Relaxed structures: Fm-3m Au(111) on R-3m RbLaS2(10-14)

16 cells of Au(111) on 3 of RbLaS2(10-14), with [2-1-1] along [3-2-1-1]; the film is strained by +2.1% and −2.1% in the plane and +0.0% along its normal. The learned potential PET-MAD placed the film on the substrate, for up to three pairs of terminations. DFT then relaxed up to 6 Å on each side of the interface, with the rest of the substrate held and the rest of the film rigid, and the same atoms of each slab alone.

The interface (Au80La18Rb18S36), relaxed in r2SCAN+rVV10:
152
Lattice="4.2953 9.0807 0 -8.5906 9.0807 0 0 0 43.2" pbc="T T F"
S 0.002 1.538 7.504
Rb -6.439 7.984 7.52
Rb -2.144 7.984 7.52
Rb 2.152 7.984 7.52
S -4.293 10.619 7.504
S 0.002 10.619 7.504
La -2.149 3.347 7.802
S -4.294 5.352 7.85
S 0.001 5.352 7.85
La -6.444 12.428 7.802
La -2.149 12.428 7.802
S -4.294 14.433 7.85
S -2.148 3.536 10.591
S -6.444 12.617 10.591
S -2.148 12.617 10.591
La -4.297 5.535 10.719
La -0.002 5.535 10.719
La -4.297 14.615 10.719
Rb 0.001 0.945 10.752
Rb -4.295 10.025 10.752
Rb 0.001 10.025 10.752
S -6.446 7.466 10.924
S -2.151 7.466 10.924
S 2.145 7.466 10.924
S -4.295 5.57 13.642
S 0 5.57 13.642
S -4.295 14.65 13.642
Rb -2.148 2.986 13.847
La -6.443 7.526 13.847
La -2.148 7.526 13.847
La 2.148 7.526 13.847
Rb -6.443 12.066 13.847
Rb -2.148 12.066 13.847
S 0 0.402 14.052
S -4.295 9.482 14.052
S 0 9.482 14.052
S -6.443 7.601 16.758
S -2.148 7.601 16.758
S 2.148 7.601 16.758
La 0 0.477 16.963
Rb -4.295 5.017 16.963
Rb 0 5.017 16.963
La -4.295 9.558 16.963
La 0 9.558 16.963
Rb -4.295 14.098 16.963
S -2.148 2.433 17.168
S -6.443 11.514 17.168
S -2.148 11.514 17.168
S 0.008 0.55 19.867
S -4.3 9.629 19.859
S 0.001 9.62 19.866
La -2.146 2.495 20.078
Rb -2.155 7.043 20.123
Rb 2.151 7.045 20.091
Rb -6.431 7.051 20.108
La -6.438 11.597 20.075
La -2.151 11.585 20.063
S -0.008 4.471 20.342
S 0.007 13.54 20.309
S -4.288 13.565 20.319
S -6.42 11.645 22.943
S -2.172 11.612 22.912
S -2.146 2.52 22.968
Rb -0.006 9.022 23.147
Rb -4.28 9.053 23.128
Rb -4.274 18.127 23.144
La 0.009 4.449 23.237
La -0.013 13.513 23.197
La -4.274 13.555 23.212
S 2.166 6.413 23.372
S -2.065 15.524 23.442
S -2.181 6.36 23.473
Au -2.729 5.704 25.927
Au 2.311 6.21 25.898
Au -5.548 6.728 25.903
Au -2.481 2.804 25.951
Au -5.976 12.395 26.046
Au -3.294 11.322 26.06
Au 0.201 1.661 26.18
Au -0.328 7.354 26.221
Au -2.994 8.548 26.205
Au 2.083 9.076 26.192
Au -5.717 9.577 26.204
Au -0.597 10.182 26.217
Au -0.872 12.975 26.197
Au -3.603 14.105 26.238
Au -0.072 4.464 26.29
Au -3.864 16.991 26.254
Au -3.468 4.136 28.441
Au -3.843 6.91 28.385
Au 1.625 4.704 28.506
Au -1.147 5.829 28.542
Au 1.331 7.503 28.518
Au -6.45 8.057 28.535
Au 1.052 10.39 28.545
Au -4.335 12.591 28.535
Au -1.896 14.337 28.54
Au -4.632 15.449 28.522
Au -0.858 2.971 28.556
Au -1.374 8.65 28.576
Au 3.731 9.223 28.572
Au -4.059 9.774 28.553
Au -6.744 10.942 28.551
Au -1.655 11.502 28.563
Au 0.834 3.148 30.884
Au -1.851 4.283 30.884
Au -4.535 5.418 30.884
Au 0.565 5.986 30.884
Au -2.119 7.121 30.884
Au 2.982 7.689 30.884
Au -4.804 8.256 30.884
Au 0.297 8.824 30.884
Au -7.488 9.391 30.884
Au -2.388 9.959 30.884
Au 2.713 10.526 30.884
Au -5.072 11.094 30.884
Au 0.029 11.661 30.884
Au -2.656 12.796 30.884
Au -5.341 13.932 30.884
Au -2.924 15.634 30.884
Au 0.11 1.632 33.254
Au -2.575 2.767 33.254
Au -0.159 4.469 33.254
Au -2.843 5.604 33.254
Au 2.257 6.172 33.254
Au -5.528 6.74 33.254
Au -0.427 7.307 33.254
Au -3.112 8.442 33.254
Au 1.989 9.01 33.254
Au -5.796 9.577 33.254
Au -0.696 10.145 33.254
Au -3.38 11.28 33.254
Au -6.065 12.415 33.254
Au -0.964 12.983 33.254
Au -3.649 14.118 33.254
Au -3.917 16.955 33.254
Au -0.882 2.96 35.682
Au -3.567 4.095 35.682
Au 1.534 4.662 35.682
Au -1.151 5.797 35.682
Au -3.835 6.933 35.682
Au 1.265 7.5 35.682
Au -6.52 8.068 35.682
Au -1.419 8.635 35.682
Au 3.681 9.203 35.682
Au -4.104 9.77 35.682
Au 0.997 10.338 35.682
Au -6.788 10.905 35.682
Au -1.688 11.473 35.682
Au -4.372 12.608 35.682
Au -1.956 14.31 35.682
Au -4.641 15.446 35.682

The strained slab of Fm-3m Au(111) alone (Au80), relaxed in r2SCAN+rVV10:
80
Lattice="4.2953 9.0807 0 -8.5906 9.0807 0 0 0 23.04" pbc="T T F"
Au 0.202 1.659 6.793
Au -2.483 2.795 6.793
Au -0.066 4.497 6.793
Au -2.751 5.632 6.793
Au 2.35 6.2 6.793
Au -5.435 6.767 6.793
Au -0.334 7.335 6.793
Au -3.019 8.47 6.793
Au 2.082 9.038 6.793
Au -5.704 9.605 6.793
Au -0.603 10.172 6.793
Au -3.288 11.307 6.793
Au -5.972 12.443 6.793
Au -0.872 13.01 6.793
Au -3.556 14.145 6.793
Au -3.824 16.983 6.793
Au -0.828 2.987 9.182
Au -3.512 4.122 9.182
Au 1.588 4.69 9.182
Au -1.097 5.825 9.182
Au -3.781 6.96 9.182
Au 1.32 7.528 9.182
Au -6.465 8.096 9.182
Au -1.365 8.663 9.182
Au 3.736 9.23 9.182
Au -4.049 9.798 9.182
Au 1.052 10.365 9.182
Au -6.734 10.934 9.182
Au -1.633 11.501 9.182
Au -4.317 12.635 9.182
Au -1.902 14.338 9.182
Au -4.586 15.473 9.182
Au 0.844 3.173 11.527
Au -1.841 4.308 11.527
Au -4.525 5.443 11.527
Au 0.575 6.011 11.527
Au -2.109 7.146 11.527
Au 2.991 7.713 11.527
Au -4.794 8.281 11.527
Au 0.307 8.848 11.527
Au -7.478 9.416 11.527
Au -2.378 9.984 11.527
Au 2.723 10.551 11.527
Au -5.062 11.119 11.527
Au 0.038 11.686 11.527
Au -2.646 12.821 11.527
Au -5.331 13.956 11.527
Au -2.915 15.659 11.527
Au 0.12 1.657 13.897
Au -2.565 2.792 13.897
Au -0.149 4.494 13.897
Au -2.833 5.629 13.897
Au 2.267 6.197 13.897
Au -5.518 6.764 13.897
Au -0.417 7.332 13.897
Au -3.102 8.467 13.897
Au 1.999 9.035 13.897
Au -5.786 9.602 13.897
Au -0.686 10.17 13.897
Au -3.37 11.305 13.897
Au -6.055 12.44 13.897
Au -0.954 13.007 13.897
Au -3.639 14.142 13.897
Au -3.907 16.98 13.897
Au -0.872 2.985 16.325
Au -3.557 4.12 16.325
Au 1.544 4.687 16.325
Au -1.141 5.822 16.325
Au -3.825 6.957 16.325
Au 1.275 7.525 16.325
Au -6.51 8.092 16.325
Au -1.409 8.66 16.325
Au 3.691 9.227 16.325
Au -4.094 9.795 16.325
Au 1.007 10.363 16.325
Au -6.778 10.93 16.325
Au -1.678 11.498 16.325
Au -4.362 12.633 16.325
Au -1.946 14.335 16.325
Au -4.631 15.47 16.325
